Relaxed structures from a DFT study of interstitial O in amorphous In-Zn oxide (In:Zn = 1:3)

They can include metastable forms and reference structures, such as a clean host or a free molecule. Learned potentials proposed many of the starting structures, and made any amorphous part.

A periodic cell (In18O81Zn54), relaxed in r2SCAN:
153
Lattice="12.3963 0 0 0 12.3963 0 0 0 12.3963" pbc="T T T"
Zn 5.455 2.066 0.143
O 10.428 2.149 0.2
O 2.396 4.488 0.201
Zn 5.099 11.318 0.248
O 1.554 1.521 0.284
O 1.789 7.21 0.279
Zn 7.249 4.382 0.442
In 9.904 7.138 0.475
O 11.204 8.806 0.464
O 8.963 5.242 0.584
Zn 0.542 5.631 0.96
Zn 3.342 8.159 1.044
Zn 8.732 1.929 1.136
O 1.304 10.337 1.123
Zn 12.233 2.045 1.153
O 4.629 0.661 1.302
O 5.57 3.785 1.277
O 4.654 6.639 1.309
Zn 6.59 8.829 1.307
Zn 12.275 11.616 1.393
O 6.539 10.762 1.458
Zn 2.899 1.361 1.622
O 8.524 8.431 1.576
In 8.666 10.731 1.715
O 12.019 3.845 1.828
In 3.661 4.745 1.786
O 11.27 6.446 2.019
O 8.266 0.37 2.182
In 10.104 4.591 2.284
Zn 11.355 9.044 2.444
O 10.654 10.87 2.375
Zn 6.21 0.15 2.488
O 8.548 3.255 2.649
O 12.139 0.71 2.683
O 1.844 5.489 2.784
Zn 1.888 9.779 2.87
O 3.321 8.423 2.994
O 2.262 2.355 3.187
O 6.883 5.921 3.177
Zn 0.862 3.904 3.339
In 6.419 3.893 3.363
In 5.121 7.098 3.4
O 0.502 8.439 3.528
O 6.513 8.654 3.462
In 8.285 7.412 3.606
Zn 8.427 1.595 3.737
O 6.504 1.853 3.71
O 4.401 4.389 3.704
Zn 10.746 12.118 3.842
O 10.047 8.48 3.867
O 1.969 11.401 3.969
O 9.706 5.582 4.138
In 11.438 6.869 4.222
In 2.126 7.051 4.245
O 5.585 11.69 4.156
In 1.044 1.019 4.293
Zn 3.768 11.651 4.623
Zn 3.461 3.092 4.687
Zn 6.695 10.199 4.658
O 8.548 10.833 4.794
O 9.796 1.05 4.9
O 12.363 2.946 4.856
O 4.065 6.747 5.133
Zn 5.793 0.993 5.238
O 3.89 1.267 5.363
O 0.611 5.93 5.363
O 11.722 11.075 5.402
Zn 8.332 5.069 5.511
In 10.138 9.693 5.622
O 6.536 4.19 5.682
Zn 10.627 2.598 5.76
O 8.043 6.996 5.833
In 1.322 10.418 5.9
O 1.958 8.324 6.085
Zn 8.615 12.301 6.103
Zn 0.708 4.172 6.247
O 11.263 7.886 6.154
O 1.216 0.435 6.299
Zn 5.136 5.479 6.297
O 3.41 10.696 6.282
O 2.562 3.507 6.404
O 9.155 3.66 6.609
O 6.047 9.925 6.582
O 6.979 0.756 6.735
In 3.985 8.757 6.723
Zn 9.69 7.109 6.939
Zn 0.512 7.249 6.942
Zn 7.269 2.858 6.988
Zn 11.849 12.382 7.07
In 2.895 1.361 7.185
O 5.281 7.277 7.29
O 9.073 8.992 7.321
In 7.122 8.284 7.358
Zn 5.759 11.639 7.412
O 11.146 1.933 7.54
O 9.887 11.736 7.459
O 12.287 4.388 8.038
O 1.216 10.285 8.018
Zn 10.33 4.201 8.111
Zn 2.845 4.186 8.249
O 4.679 4.795 8.222
O 4.274 0.095 8.297
O 9.957 6.163 8.549
Zn 0.244 2.467 8.695
Zn 9.242 10.377 8.679
Zn 2.898 11.075 8.743
Zn 10.248 0.766 8.805
O 6.787 2.904 8.823
O 2.229 2.313 8.892
O 0.368 7.297 8.88
O 3.662 9.203 8.976
Zn 5.193 6.507 9.069
O 12.108 0.115 9.157
O 7.113 7.166 9.18
Zn 1.768 8.61 9.182
Zn 10.861 7.706 9.52
O 7.503 10.205 9.494
Zn 12.367 10.638 9.477
Zn 0.239 5.467 9.716
O 10.724 9.636 9.736
Zn 5.36 3.791 9.771
O 2.103 4.881 9.893
O 9.549 3.894 10.008
In 8.448 5.757 10.047
O 8.956 0.64 10.162
Zn 4.296 0.699 10.196
In 8.053 2.47 10.307
Zn 7.663 8.598 10.543
O 2.549 12.129 10.498
O 0.12 2.573 10.655
O 4.224 6.883 10.681
Zn 4.529 8.846 10.736
O 1.12 9.583 10.737
Zn 7.513 11.622 10.813
Zn 0.695 0.579 10.883
O 4.326 2.57 10.93
O 9.304 7.494 10.906
O 6.631 5.033 11.005
In 2.185 3.026 11.102
O 5.816 0 11.195
Zn 2.602 6.069 11.329
Zn 11.047 3.712 11.428
O 11.823 5.497 11.523
Zn 10.62 10.148 11.602
Zn 10.13 0.419 11.752
Zn 2.276 10.781 11.844
O 6.265 8.338 11.853
O 11.785 11.843 11.915
Zn 5.651 6.463 11.995
O 9 11.143 12.074
O 7.391 2.434 12.23
O 3.902 9.774 12.342
Zn 0.643 8.676 12.367
